Relaxed structures from a DFT study of an adatom of K on free-standing monolayer 2H-MoSe2

They can include metastable forms and reference structures, such as a clean host or a free molecule. Learned potentials proposed many of the starting structures, and made any amorphous part.

A slab (KMo36Se72, charge +1), relaxed in r2SCAN+rVV10:
109
Lattice="19.822 0 0 -9.911 17.1663 0 0 0 19" pbc="T T F"
Se 0.001 1.907 6.505
Se 3.308 1.909 6.496
Se 6.609 1.909 6.491
Se 9.912 1.908 6.489
Se 13.214 1.91 6.491
Se 16.516 1.91 6.496
Se -1.654 4.767 6.492
Se 1.655 4.767 6.493
Se 4.959 4.768 6.491
Se 8.261 4.768 6.489
Se 11.562 4.768 6.489
Se 14.864 4.768 6.491
Se -3.305 7.629 6.489
Se 0 7.628 6.49
Se 3.305 7.629 6.488
Se 6.609 7.628 6.488
Se 9.911 7.627 6.488
Se 13.213 7.628 6.488
Se -4.957 10.489 6.489
Se -1.652 10.491 6.489
Se 1.652 10.49 6.489
Se 4.957 10.489 6.489
Se 8.261 10.487 6.49
Se 11.561 10.487 6.491
Se -6.609 13.349 6.493
Se 6.61 13.349 6.492
Se 9.912 13.346 6.496
Se -3.305 13.353 6.491
Se 0.001 13.352 6.489
Se 3.306 13.353 6.49
Se -8.259 16.211 6.506
Se -4.955 16.215 6.494
Se -1.651 16.214 6.49
Se 1.652 16.214 6.489
Se 4.956 16.215 6.493
Se 8.26 16.212 6.505
Mo 6.61 0.002 8.15
Mo 9.912 0.001 8.148
Mo 13.213 0.002 8.149
Mo 8.261 2.862 8.148
Mo 11.562 2.862 8.148
Mo 0 5.721 8.149
Mo 3.307 5.723 8.149
Mo 6.61 5.722 8.148
Mo 9.911 5.721 8.147
Mo 13.212 5.722 8.148
Mo 16.515 5.724 8.149
Mo -1.653 8.583 8.147
Mo 1.653 8.582 8.146
Mo 4.957 8.582 8.146
Mo 8.26 8.58 8.147
Mo 11.562 8.58 8.148
Mo 14.865 8.582 8.147
Mo -3.305 11.444 8.147
Mo 0 11.444 8.147
Mo 3.305 11.444 8.147
Mo 6.608 11.44 8.149
Mo 13.214 11.44 8.149
Mo -1.651 14.306 8.148
Mo 1.653 14.306 8.147
Mo 4.957 14.305 8.15
Mo 0 -0.001 8.163
Mo 3.311 0.005 8.157
Mo 16.512 0.005 8.156
Mo 1.661 2.865 8.156
Mo 4.96 2.863 8.153
Mo 14.863 2.864 8.153
Mo 18.163 2.865 8.156
Mo 9.911 11.438 8.153
Mo -4.956 14.305 8.151
Mo 8.26 14.296 8.156
Mo 11.563 14.295 8.157
Se 0.001 1.924 9.808
Se 3.314 1.913 9.813
Se 6.615 1.909 9.808
Se 9.912 1.908 9.805
Se 13.209 1.909 9.807
Se 16.51 1.913 9.813
Se -1.656 4.778 9.808
Se 1.657 4.777 9.808
Se 4.961 4.773 9.807
Se 8.261 4.769 9.805
Se 11.561 4.769 9.805
Se 14.862 4.774 9.807
Se -3.305 7.632 9.805
Se 0 7.631 9.804
Se 3.306 7.632 9.804
Se 6.608 7.628 9.805
Se 9.911 7.626 9.805
Se 13.214 7.629 9.805
Se -4.954 10.487 9.805
Se -1.652 10.49 9.804
Se 1.652 10.49 9.804
Se 4.954 10.487 9.804
Se 8.257 10.483 9.807
Se 11.564 10.483 9.807
Se -6.601 13.342 9.809
Se 6.602 13.342 9.808
Se 9.911 13.339 9.813
Se -3.301 13.35 9.805
Se 0.001 13.351 9.805
Se 3.303 13.35 9.805
Se -8.244 16.203 9.808
Se -4.945 16.212 9.809
Se -1.648 16.213 9.806
Se 1.65 16.213 9.805
Se 4.946 16.212 9.808
Se 8.245 16.204 9.807
K -9.907 17.158 12.512

A slab (KMo36Se72, charge +1), relaxed in r2SCAN+rVV10:
109
Lattice="19.822 0 0 -9.911 17.1663 0 0 0 19" pbc="T T F"
Se 0.003 1.908 6.495
Se 3.305 1.909 6.482
Se 6.608 1.908 6.474
Se 9.911 1.909 6.475
Se 13.214 1.909 6.482
Se 16.516 1.909 6.495
Se -1.651 4.766 6.486
Se 1.655 4.768 6.482
Se 4.957 4.769 6.475
Se 8.26 4.769 6.472
Se 11.562 4.769 6.476
Se 14.864 4.768 6.482
Se -3.304 7.626 6.478
Se 0.001 7.627 6.477
Se 3.306 7.629 6.474
Se 6.609 7.629 6.472
Se 9.911 7.629 6.473
Se 13.214 7.629 6.475
Se -4.956 10.489 6.474
Se -1.652 10.489 6.474
Se 1.653 10.489 6.474
Se 4.957 10.489 6.474
Se 8.26 10.489 6.476
Se 11.562 10.489 6.475
Se 6.609 13.349 6.482
Se 9.91 13.349 6.482
Se -6.61 13.352 6.478
Se -3.305 13.352 6.474
Se 0.002 13.352 6.474
Se 3.307 13.352 6.477
Se -8.26 16.213 6.486
Se -4.957 16.214 6.478
Se -1.651 16.214 6.474
Se 1.654 16.215 6.478
Se 4.957 16.213 6.486
Se 8.26 16.209 6.495
Mo 3.306 0.002 8.141
Mo 6.609 0.001 8.133
Mo 9.91 0.001 8.133
Mo 13.213 0.002 8.141
Mo -1.651 2.866 8.148
Mo 1.663 2.867 8.145
Mo 4.96 2.863 8.136
Mo 8.26 2.863 8.132
Mo 11.559 2.863 8.136
Mo 14.856 2.867 8.146
Mo 0.003 5.722 8.14
Mo 3.308 5.724 8.136
Mo 6.609 5.723 8.132
Mo 9.91 5.723 8.132
Mo 13.211 5.724 8.136
Mo 16.516 5.722 8.141
Mo -4.957 8.583 8.133
Mo -1.651 8.582 8.134
Mo 1.654 8.583 8.133
Mo 4.957 8.582 8.132
Mo 8.26 8.581 8.132
Mo 11.562 8.582 8.132
Mo -6.608 11.442 8.133
Mo -3.304 11.444 8.131
Mo 0.001 11.443 8.131
Mo 3.305 11.442 8.133
Mo 6.608 11.439 8.136
Mo 9.911 11.439 8.136
Mo -4.956 14.305 8.134
Mo -1.651 14.306 8.131
Mo 1.653 14.305 8.134
Mo 4.957 14.302 8.141
Mo 8.26 14.293 8.146
Mo 11.562 14.302 8.141
Mo -9.906 17.163 8.148
Mo 6.603 17.163 8.148
Se 0.013 1.914 9.797
Se 3.318 1.91 9.798
Se 6.612 1.908 9.791
Se 9.907 1.908 9.791
Se 13.202 1.91 9.798
Se 16.506 1.914 9.796
Se -1.651 4.779 9.8
Se 1.661 4.778 9.797
Se 4.962 4.771 9.792
Se 8.259 4.769 9.79
Se 11.557 4.771 9.792
Se 14.858 4.778 9.798
Se -3.305 7.635 9.793
Se 0.003 7.635 9.792
Se 3.307 7.633 9.791
Se 6.609 7.628 9.79
Se 9.91 7.628 9.79
Se 13.212 7.633 9.792
Se -4.955 10.49 9.79
Se -1.651 10.492 9.789
Se 1.652 10.49 9.789
Se 4.954 10.486 9.791
Se 8.259 10.483 9.793
Se 11.565 10.486 9.792
Se -6.603 13.347 9.793
Se 3.3 13.347 9.792
Se 6.603 13.338 9.798
Se 9.916 13.338 9.798
Se -3.302 13.351 9.789
Se -0.001 13.35 9.789
Se -8.249 16.207 9.8
Se -4.949 16.211 9.792
Se -1.652 16.212 9.79
Se 1.646 16.211 9.792
Se 4.946 16.207 9.8
Se 8.26 16.198 9.797
K 18.166 0.951 12.528

A slab (KMo36Se72, net moment 1 μB), relaxed in r2SCAN+rVV10:
109
Lattice="19.822 0 0 -9.911 17.1663 0 0 0 19" pbc="T T F"
Se -0.001 1.91 6.581
Se 3.31 1.91 6.567
Se 6.61 1.909 6.566
Se 9.91 1.909 6.562
Se 13.211 1.909 6.566
Se 16.512 1.911 6.567
Se -1.656 4.77 6.566
Se 1.655 4.77 6.567
Se 4.958 4.77 6.566
Se 8.26 4.769 6.563
Se 11.562 4.769 6.563
Se 14.863 4.77 6.566
Se -3.305 7.63 6.561
Se 0 7.629 6.562
Se 3.305 7.63 6.561
Se 6.609 7.628 6.563
Se 9.91 7.628 6.563
Se 13.212 7.627 6.563
Se -4.956 10.488 6.561
Se -1.653 10.489 6.56
Se 1.652 10.49 6.56
Se 4.955 10.488 6.561
Se 8.259 10.486 6.567
Se 11.563 10.487 6.566
Se -6.607 13.347 6.566
Se 6.607 13.347 6.566
Se 9.91 13.344 6.567
Se -3.303 13.351 6.562
Se 0 13.352 6.56
Se 3.303 13.35 6.563
Se -8.257 16.21 6.582
Se -4.952 16.215 6.565
Se -1.651 16.212 6.561
Se 1.65 16.213 6.561
Se 4.952 16.215 6.566
Se 8.256 16.21 6.581
Mo -0.001 0.001 8.233
Mo 3.319 0.008 8.225
Mo 6.613 -0.001 8.22
Mo 9.91 0.001 8.218
Mo 13.208 0 8.22
Mo 16.503 0.01 8.225
Mo 1.667 2.868 8.225
Mo 4.959 2.863 8.225
Mo 8.262 2.863 8.22
Mo 11.56 2.863 8.22
Mo 14.862 2.863 8.225
Mo 18.154 2.869 8.226
Mo -3.307 5.727 8.22
Mo -0.001 5.724 8.221
Mo 3.306 5.727 8.221
Mo 6.61 5.723 8.22
Mo 9.911 5.722 8.22
Mo 13.211 5.723 8.22
Mo -1.653 8.583 8.217
Mo 1.652 8.583 8.217
Mo 4.956 8.582 8.218
Mo 8.259 8.579 8.22
Mo 11.562 8.579 8.22
Mo 14.865 8.581 8.218
Mo -6.604 11.439 8.22
Mo -3.304 11.442 8.217
Mo 0 11.444 8.216
Mo 3.303 11.442 8.217
Mo 6.604 11.439 8.22
Mo 9.911 11.439 8.225
Mo -4.954 14.304 8.22
Mo -1.651 14.305 8.217
Mo 1.65 14.305 8.217
Mo 4.954 14.303 8.22
Mo 8.259 14.287 8.225
Mo 11.562 14.286 8.225
Se -0.001 1.933 9.868
Se 3.315 1.912 9.883
Se 6.615 1.908 9.876
Se 9.911 1.907 9.875
Se 13.206 1.908 9.876
Se 16.507 1.913 9.883
Se -1.658 4.779 9.877
Se 1.657 4.779 9.876
Se 4.96 4.775 9.876
Se 8.261 4.769 9.876
Se 11.561 4.769 9.876
Se 14.861 4.775 9.876
Se -3.304 7.634 9.875
Se 0 7.634 9.873
Se 3.304 7.633 9.875
Se 6.608 7.628 9.875
Se 9.911 7.627 9.876
Se 13.214 7.628 9.875
Se -4.952 10.487 9.874
Se -1.651 10.49 9.872
Se 1.651 10.49 9.872
Se 4.951 10.487 9.875
Se 8.255 10.482 9.876
Se 11.567 10.483 9.876
Se -6.6 13.341 9.876
Se -3.3 13.349 9.872
Se 3.299 13.348 9.872
Se 6.6 13.341 9.877
Se 9.91 13.338 9.883
Se 0 13.35 9.872
Se -8.236 16.199 9.867
Se -4.943 16.212 9.876
Se -1.648 16.21 9.874
Se 1.647 16.211 9.874
Se 4.942 16.212 9.876
Se 8.236 16.199 9.867
K -9.91 17.162 12.44

A slab (KMo36Se72, net moment 1 μB), relaxed in r2SCAN+rVV10:
109
Lattice="19.822 0 0 -9.911 17.1663 0 0 0 19" pbc="T T F"
Se 0.005 1.912 6.569
Se 3.311 1.908 6.559
Se 6.61 1.908 6.558
Se 9.909 1.908 6.557
Se 13.208 1.908 6.559
Se 16.514 1.911 6.568
Se -1.652 4.771 6.561
Se 1.658 4.773 6.56
Se 4.959 4.771 6.557
Se 8.259 4.769 6.556
Se 11.561 4.77 6.556
Se 14.862 4.774 6.559
Se -3.303 7.631 6.558
Se 0.001 7.631 6.559
Se 3.306 7.631 6.556
Se 6.609 7.629 6.555
Se 9.911 7.629 6.555
Se 13.213 7.631 6.556
Se -4.955 10.491 6.556
Se -1.651 10.49 6.557
Se 1.653 10.49 6.556
Se 4.955 10.488 6.555
Se 8.26 10.487 6.557
Se 11.565 10.489 6.556
Se 3.303 13.35 6.559
Se 6.607 13.344 6.557
Se 9.913 13.345 6.558
Se -6.606 13.35 6.56
Se -3.302 13.351 6.557
Se 0 13.352 6.557
Se -8.254 16.211 6.563
Se -4.954 16.213 6.56
Se -1.652 16.211 6.557
Se 1.651 16.213 6.558
Se 4.952 16.211 6.561
Se 8.259 16.206 6.57
Mo 3.309 0.002 8.217
Mo 6.61 0 8.214
Mo 9.909 0 8.213
Mo 13.21 0 8.216
Mo -1.653 2.871 8.218
Mo 1.67 2.869 8.217
Mo 4.961 2.864 8.215
Mo 8.26 2.863 8.213
Mo 11.558 2.864 8.214
Mo 14.851 2.869 8.216
Mo -3.304 5.726 8.216
Mo 0.002 5.725 8.216
Mo 3.309 5.727 8.214
Mo 6.61 5.723 8.212
Mo 9.91 5.723 8.212
Mo 13.209 5.726 8.213
Mo -4.957 8.584 8.213
Mo -1.651 8.585 8.213
Mo 1.655 8.584 8.213
Mo 4.958 8.582 8.212
Mo 8.26 8.581 8.212
Mo 11.562 8.583 8.212
Mo -6.605 11.442 8.213
Mo -3.303 11.444 8.213
Mo 0.001 11.444 8.212
Mo 3.304 11.442 8.212
Mo 6.606 11.438 8.213
Mo 9.913 11.439 8.214
Mo -4.953 14.305 8.214
Mo -1.651 14.305 8.213
Mo 1.651 14.305 8.213
Mo 4.956 14.3 8.216
Mo 8.26 14.283 8.216
Mo 11.563 14.299 8.217
Mo -9.901 17.162 8.218
Mo 6.596 17.164 8.218
Se 0.018 1.919 9.858
Se 3.318 1.909 9.872
Se 6.613 1.908 9.869
Se 9.907 1.909 9.868
Se 13.201 1.909 9.869
Se 16.5 1.918 9.859
Se -1.652 4.779 9.872
Se 1.662 4.779 9.87
Se 4.961 4.773 9.869
Se 8.26 4.769 9.868
Se 11.558 4.772 9.869
Se 14.858 4.779 9.868
Se -3.304 7.635 9.869
Se 0.002 7.635 9.868
Se 3.307 7.633 9.869
Se 6.61 7.629 9.868
Se 9.91 7.629 9.868
Se 13.212 7.632 9.868
Se -4.954 10.491 9.869
Se -1.651 10.491 9.868
Se 1.653 10.491 9.868
Se 4.954 10.487 9.868
Se 8.259 10.484 9.868
Se 11.566 10.486 9.868
Se -6.604 13.347 9.869
Se 3.301 13.347 9.868
Se 6.604 13.338 9.87
Se 9.915 13.338 9.871
Se -3.301 13.35 9.869
Se -0.001 13.351 9.868
Se -8.249 16.207 9.872
Se -4.95 16.212 9.87
Se -1.651 16.211 9.869
Se 1.647 16.211 9.869
Se 4.946 16.207 9.871
Se 8.259 16.19 9.856
K 18.171 0.948 12.445

A slab (KMo36Se72, net moment 1 μB), relaxed in r2SCAN+rVV10:
109
Lattice="19.822 0 0 -9.911 17.1663 0 0 0 19" pbc="T T F"
Se 0.001 1.909 6.58
Se 3.312 1.91 6.567
Se 6.611 1.909 6.568
Se 9.912 1.909 6.565
Se 13.212 1.908 6.567
Se 16.513 1.911 6.567
Se -1.656 4.77 6.565
Se 1.656 4.77 6.566
Se 4.959 4.77 6.567
Se 8.261 4.768 6.564
Se 11.562 4.769 6.565
Se 14.863 4.77 6.567
Se -3.304 7.631 6.562
Se 0 7.629 6.563
Se 3.305 7.63 6.562
Se 6.61 7.628 6.565
Se 9.911 7.627 6.565
Se 13.213 7.628 6.565
Se -4.955 10.489 6.563
Se -1.652 10.49 6.561
Se 1.652 10.49 6.561
Se 4.955 10.489 6.563
Se 8.259 10.486 6.568
Se 11.563 10.486 6.568
Se -6.607 13.346 6.567
Se 6.608 13.347 6.566
Se 9.911 13.344 6.568
Se -3.303 13.352 6.565
Se 0.001 13.352 6.562
Se 3.304 13.352 6.564
Se -8.256 16.211 6.581
Se -4.952 16.214 6.566
Se -1.65 16.212 6.563
Se 1.651 16.212 6.563
Se 4.953 16.214 6.566
Se 8.257 16.211 6.581
Mo 0 -0.001 8.232
Mo 3.32 0.009 8.225
Mo 6.613 -0.002 8.222
Mo 9.911 0 8.22
Mo 13.209 -0.002 8.221
Mo 16.505 0.01 8.225
Mo 1.669 2.868 8.224
Mo 4.96 2.863 8.226
Mo 8.262 2.863 8.222
Mo 11.561 2.863 8.222
Mo 14.863 2.863 8.225
Mo 18.155 2.869 8.224
Mo -3.306 5.727 8.221
Mo -0.001 5.722 8.22
Mo 3.306 5.727 8.221
Mo 6.611 5.722 8.222
Mo 9.911 5.721 8.222
Mo 13.212 5.723 8.222
Mo -4.956 8.583 8.22
Mo -1.652 8.584 8.218
Mo 1.653 8.584 8.218
Mo 4.956 8.582 8.219
Mo 8.26 8.579 8.222
Mo 11.562 8.58 8.222
Mo -6.604 11.439 8.222
Mo -3.303 11.443 8.219
Mo 0 11.444 8.217
Mo 3.303 11.443 8.218
Mo 6.604 11.439 8.221
Mo 9.911 11.439 8.226
Mo -4.955 14.305 8.222
Mo -1.65 14.305 8.219
Mo 1.652 14.305 8.219
Mo 4.956 14.305 8.221
Mo 8.26 14.287 8.225
Mo 11.562 14.288 8.225
Se 0.001 1.931 9.867
Se 3.314 1.913 9.883
Se 6.616 1.908 9.877
Se 9.912 1.907 9.876
Se 13.208 1.907 9.877
Se 16.51 1.914 9.883
Se -1.657 4.778 9.876
Se 1.657 4.778 9.875
Se 4.959 4.775 9.877
Se 8.261 4.768 9.878
Se 11.562 4.769 9.878
Se 14.862 4.775 9.877
Se -3.303 7.634 9.875
Se 0 7.633 9.873
Se 3.304 7.633 9.875
Se 6.608 7.628 9.876
Se 9.911 7.627 9.878
Se 13.215 7.629 9.876
Se -4.952 10.488 9.876
Se -1.651 10.491 9.874
Se 1.651 10.491 9.874
Se 4.952 10.488 9.876
Se 8.256 10.482 9.877
Se 11.566 10.483 9.878
Se -6.601 13.341 9.877
Se -3.3 13.349 9.874
Se 3.301 13.349 9.874
Se 6.602 13.341 9.877
Se 9.911 13.34 9.883
Se 0.001 13.35 9.874
Se -8.237 16.2 9.867
Se -4.944 16.212 9.878
Se -1.648 16.21 9.876
Se 1.649 16.21 9.876
Se 4.945 16.212 9.877
Se 8.237 16.201 9.868
K -9.907 17.164 12.439

A slab (KMo36Se72, charge +1), relaxed in HSE06:
109
Lattice="19.6876 0 0 -9.8438 17.05 0 0 0 19" pbc="T T F"
Se 0 1.894 6.493
Se 3.284 1.896 6.483
Se 6.563 1.896 6.475
Se 9.844 1.896 6.47
Se 13.125 1.896 6.475
Se 16.404 1.896 6.483
Se -1.643 4.734 6.478
Se 1.643 4.734 6.478
Se 4.924 4.735 6.474
Se 8.204 4.736 6.47
Se 11.484 4.736 6.47
Se 14.764 4.735 6.474
Se -3.283 7.576 6.471
Se 0 7.575 6.472
Se 3.283 7.576 6.471
Se 6.564 7.577 6.47
Se 9.844 7.577 6.47
Se 13.124 7.577 6.47
Se -4.923 10.419 6.471
Se -1.641 10.419 6.469
Se 1.642 10.419 6.469
Se 4.924 10.418 6.471
Se 8.205 10.418 6.474
Se 11.483 10.418 6.475
Se -6.565 13.26 6.479
Se -3.283 13.262 6.472
Se 0 13.262 6.469
Se 3.284 13.262 6.472
Se 6.566 13.26 6.479
Se 9.844 13.258 6.483
Se -8.203 16.102 6.494
Se -4.923 16.105 6.479
Se -1.641 16.104 6.471
Se 1.641 16.104 6.471
Se 4.923 16.105 6.479
Se 8.204 16.102 6.494
Mo 0 -0.001 8.143
Mo 3.289 0.005 8.137
Mo 6.566 0.001 8.126
Mo 9.844 0.001 8.121
Mo 13.123 0.001 8.126
Mo 16.399 0.004 8.136
Mo 1.649 2.845 8.136
Mo 4.926 2.844 8.13
Mo 8.205 2.843 8.123
Mo 11.483 2.843 8.123
Mo 14.762 2.844 8.13
Mo 18.04 2.846 8.136
Mo -3.284 5.685 8.125
Mo 0 5.682 8.127
Mo 3.284 5.685 8.125
Mo 6.565 5.684 8.122
Mo 9.844 5.683 8.121
Mo 13.123 5.684 8.122
Mo -4.923 8.524 8.121
Mo -1.641 8.525 8.121
Mo 1.642 8.524 8.12
Mo 4.924 8.524 8.121
Mo 8.204 8.522 8.123
Mo 11.484 8.522 8.123
Mo -6.562 11.363 8.126
Mo -3.282 11.366 8.121
Mo 0 11.366 8.119
Mo 3.282 11.366 8.121
Mo 6.563 11.363 8.126
Mo 9.844 11.361 8.13
Mo -4.922 14.208 8.127
Mo -1.64 14.209 8.121
Mo 1.641 14.209 8.121
Mo 4.923 14.208 8.127
Mo 8.204 14.199 8.137
Mo 11.485 14.199 8.137
Se 0.001 1.91 9.78
Se 3.293 1.901 9.784
Se 6.571 1.896 9.776
Se 9.844 1.895 9.773
Se 13.117 1.896 9.776
Se 16.396 1.901 9.784
Se -1.645 4.747 9.778
Se 1.646 4.747 9.778
Se 4.928 4.742 9.776
Se 8.206 4.737 9.773
Se 11.483 4.737 9.773
Se 14.76 4.742 9.776
Se -3.282 7.581 9.773
Se 0 7.582 9.772
Se 3.283 7.581 9.772
Se 6.564 7.577 9.773
Se 9.844 7.575 9.773
Se 13.125 7.577 9.773
Se -4.919 10.416 9.773
Se -1.639 10.42 9.77
Se 1.64 10.419 9.77
Se 4.919 10.416 9.773
Se 8.201 10.411 9.776
Se 11.487 10.411 9.776
Se 9.844 13.247 9.784
Se -6.555 13.25 9.779
Se -3.277 13.259 9.773
Se 0.001 13.26 9.77
Se 3.278 13.259 9.772
Se 6.555 13.251 9.779
Se -8.189 16.094 9.78
Se -4.909 16.101 9.779
Se -1.636 16.102 9.773
Se 1.637 16.102 9.773
Se 4.91 16.101 9.779
Se 8.189 16.094 9.78
K -9.843 17.048 12.531

A slab (KMo36Se72, charge +1), relaxed in HSE06:
109
Lattice="19.6876 0 0 -9.8438 17.05 0 0 0 19" pbc="T T F"
Se 0.003 1.895 6.474
Se 3.282 1.897 6.461
Se 6.563 1.896 6.454
Se 9.844 1.895 6.454
Se 13.124 1.896 6.463
Se 16.403 1.896 6.475
Se -1.641 4.734 6.465
Se 1.643 4.735 6.462
Se 4.923 4.737 6.455
Se 8.203 4.737 6.453
Se 11.483 4.736 6.456
Se 14.763 4.735 6.463
Se -3.282 7.575 6.458
Se 0.001 7.575 6.458
Se 3.283 7.577 6.455
Se 6.563 7.577 6.453
Se 9.843 7.577 6.453
Se 13.123 7.577 6.455
Se -4.923 10.418 6.454
Se -1.64 10.418 6.454
Se 1.642 10.419 6.454
Se 4.923 10.418 6.456
Se 8.203 10.418 6.457
Se 11.483 10.418 6.455
Se -6.565 13.261 6.457
Se -3.282 13.261 6.453
Se 0.001 13.261 6.454
Se 3.284 13.261 6.458
Se 6.564 13.259 6.464
Se 9.842 13.258 6.463
Se -8.205 16.103 6.465
Se -4.924 16.104 6.457
Se -1.641 16.103 6.453
Se 1.642 16.104 6.458
Se 4.923 16.103 6.466
Se 8.203 16.099 6.475
Mo 3.283 0.002 8.113
Mo 6.563 0.001 8.105
Mo 9.843 0.001 8.106
Mo 13.123 0.001 8.114
Mo -1.641 2.847 8.121
Mo 1.65 2.847 8.119
Mo 4.925 2.843 8.108
Mo 8.203 2.843 8.104
Mo 11.481 2.843 8.109
Mo 14.756 2.847 8.12
Mo 0.002 5.684 8.113
Mo 3.284 5.685 8.109
Mo 6.564 5.684 8.105
Mo 9.842 5.684 8.105
Mo 13.122 5.685 8.11
Mo 16.404 5.684 8.113
Mo -4.924 8.525 8.106
Mo -1.641 8.524 8.107
Mo 1.642 8.525 8.106
Mo 4.923 8.524 8.106
Mo 8.203 8.523 8.106
Mo 11.483 8.524 8.106
Mo -6.563 11.365 8.106
Mo -3.282 11.366 8.104
Mo 0 11.366 8.104
Mo 3.282 11.365 8.107
Mo 6.562 11.362 8.11
Mo 9.844 11.362 8.11
Mo -4.922 14.208 8.106
Mo -1.641 14.208 8.104
Mo 1.641 14.208 8.107
Mo 4.922 14.206 8.114
Mo 8.203 14.197 8.12
Mo 11.484 14.205 8.113
Mo -9.84 17.047 8.121
Mo 6.558 17.047 8.121
Se 0.011 1.9 9.761
Se 3.294 1.896 9.763
Se 6.567 1.895 9.756
Se 9.839 1.895 9.757
Se 13.112 1.896 9.764
Se 16.396 1.9 9.762
Se -1.641 4.747 9.765
Se 1.649 4.746 9.763
Se 4.928 4.739 9.757
Se 8.203 4.737 9.755
Se 11.478 4.739 9.758
Se 14.757 4.747 9.764
Se -3.283 7.583 9.758
Se 0.002 7.583 9.758
Se 3.284 7.581 9.757
Se 6.563 7.576 9.756
Se 9.843 7.576 9.756
Se 13.122 7.581 9.758
Se -4.921 10.42 9.755
Se -1.641 10.421 9.755
Se 1.64 10.419 9.756
Se 4.92 10.415 9.758
Se 8.203 10.412 9.759
Se 11.486 10.415 9.758
Se 6.558 13.248 9.765
Se 9.849 13.248 9.764
Se -6.558 13.256 9.758
Se -3.28 13.26 9.754
Se -0.002 13.26 9.755
Se 3.277 13.256 9.759
Se -8.193 16.097 9.764
Se -4.916 16.101 9.757
Se -1.641 16.102 9.755
Se 1.634 16.101 9.758
Se 4.912 16.097 9.765
Se 8.203 16.091 9.763
K 18.048 0.953 12.547

A slab (KMo36Se72, net moment 1 μB), relaxed in HSE06:
109
Lattice="19.6876 0 0 -9.8438 17.05 0 0 0 19" pbc="T T F"
Se 0 1.901 6.582
Se 3.29 1.899 6.562
Se 6.566 1.895 6.562
Se 9.844 1.895 6.557
Se 13.122 1.895 6.562
Se 16.398 1.899 6.562
Se -1.644 4.74 6.562
Se 1.644 4.74 6.562
Se 4.924 4.739 6.562
Se 8.204 4.736 6.557
Se 11.484 4.736 6.557
Se 14.764 4.738 6.562
Se -3.281 7.58 6.556
Se 0 7.58 6.557
Se 3.282 7.58 6.556
Se 6.564 7.577 6.557
Se 9.844 7.577 6.557
Se 13.124 7.577 6.557
Se -4.92 10.418 6.556
Se -1.64 10.419 6.554
Se 1.64 10.419 6.554
Se 4.919 10.418 6.556
Se 8.202 10.416 6.562
Se 11.486 10.416 6.562
Se -6.56 13.255 6.562
Se -3.279 13.26 6.557
Se 0 13.26 6.554
Se 3.279 13.259 6.557
Se 6.56 13.255 6.562
Se 9.844 13.251 6.562
Se -8.197 16.099 6.581
Se -4.916 16.103 6.562
Se -1.638 16.101 6.556
Se 1.638 16.101 6.556
Se 4.915 16.103 6.562
Se 8.197 16.099 6.581
Mo 3.308 0.016 8.215
Mo 9.844 0 8.206
Mo 16.379 0.016 8.215
Mo 4.927 2.844 8.213
Mo 8.207 2.844 8.208
Mo 11.481 2.843 8.208
Mo 14.761 2.844 8.213
Mo 1.669 2.855 8.215
Mo 18.02 2.855 8.215
Mo -3.282 5.692 8.209
Mo 0 5.69 8.21
Mo 3.283 5.692 8.209
Mo 6.566 5.685 8.207
Mo 9.844 5.683 8.207
Mo 13.121 5.685 8.208
Mo -4.922 8.525 8.206
Mo -1.641 8.528 8.205
Mo 1.641 8.528 8.205
Mo 4.922 8.525 8.206
Mo 8.203 8.521 8.208
Mo 11.485 8.521 8.208
Mo -6.555 11.361 8.209
Mo -3.279 11.365 8.205
Mo 0 11.366 8.204
Mo 3.279 11.365 8.205
Mo 6.555 11.361 8.209
Mo 9.844 11.361 8.213
Mo -4.916 14.205 8.21
Mo -1.638 14.206 8.205
Mo 1.638 14.207 8.205
Mo 4.916 14.205 8.21
Mo 8.204 14.178 8.215
Mo 11.483 14.178 8.215
Mo -9.844 17.048 8.222
Mo -3.272 17.046 8.209
Mo 3.272 17.046 8.209
Se 0 1.922 9.848
Se -8.178 16.089 9.848
Se 8.178 16.088 9.848
Se 3.297 1.903 9.867
Se 6.572 1.894 9.856
Se 9.844 1.894 9.856
Se 13.115 1.894 9.857
Se 16.391 1.903 9.867
Se 4.926 4.744 9.857
Se 8.205 4.737 9.857
Se 11.483 4.737 9.857
Se 14.761 4.744 9.857
Se -1.646 4.75 9.859
Se 1.647 4.751 9.859
Se -3.281 7.584 9.856
Se 0 7.585 9.855
Se 3.281 7.584 9.856
Se 6.563 7.578 9.856
Se 9.844 7.576 9.857
Se 13.125 7.578 9.856
Se -4.916 10.416 9.857
Se -1.639 10.42 9.855
Se 1.639 10.42 9.855
Se 4.916 10.416 9.857
Se 8.198 10.411 9.857
Se 11.49 10.411 9.857
Se -6.553 13.248 9.859
Se 6.553 13.248 9.859
Se 9.844 13.244 9.867
Se -3.275 13.257 9.855
Se 0 13.259 9.855
Se 3.275 13.257 9.855
Se -4.906 16.1 9.859
Se -1.635 16.099 9.857
Se 1.635 16.099 9.857
Se 4.905 16.1 9.859
K 0.001 0 12.446
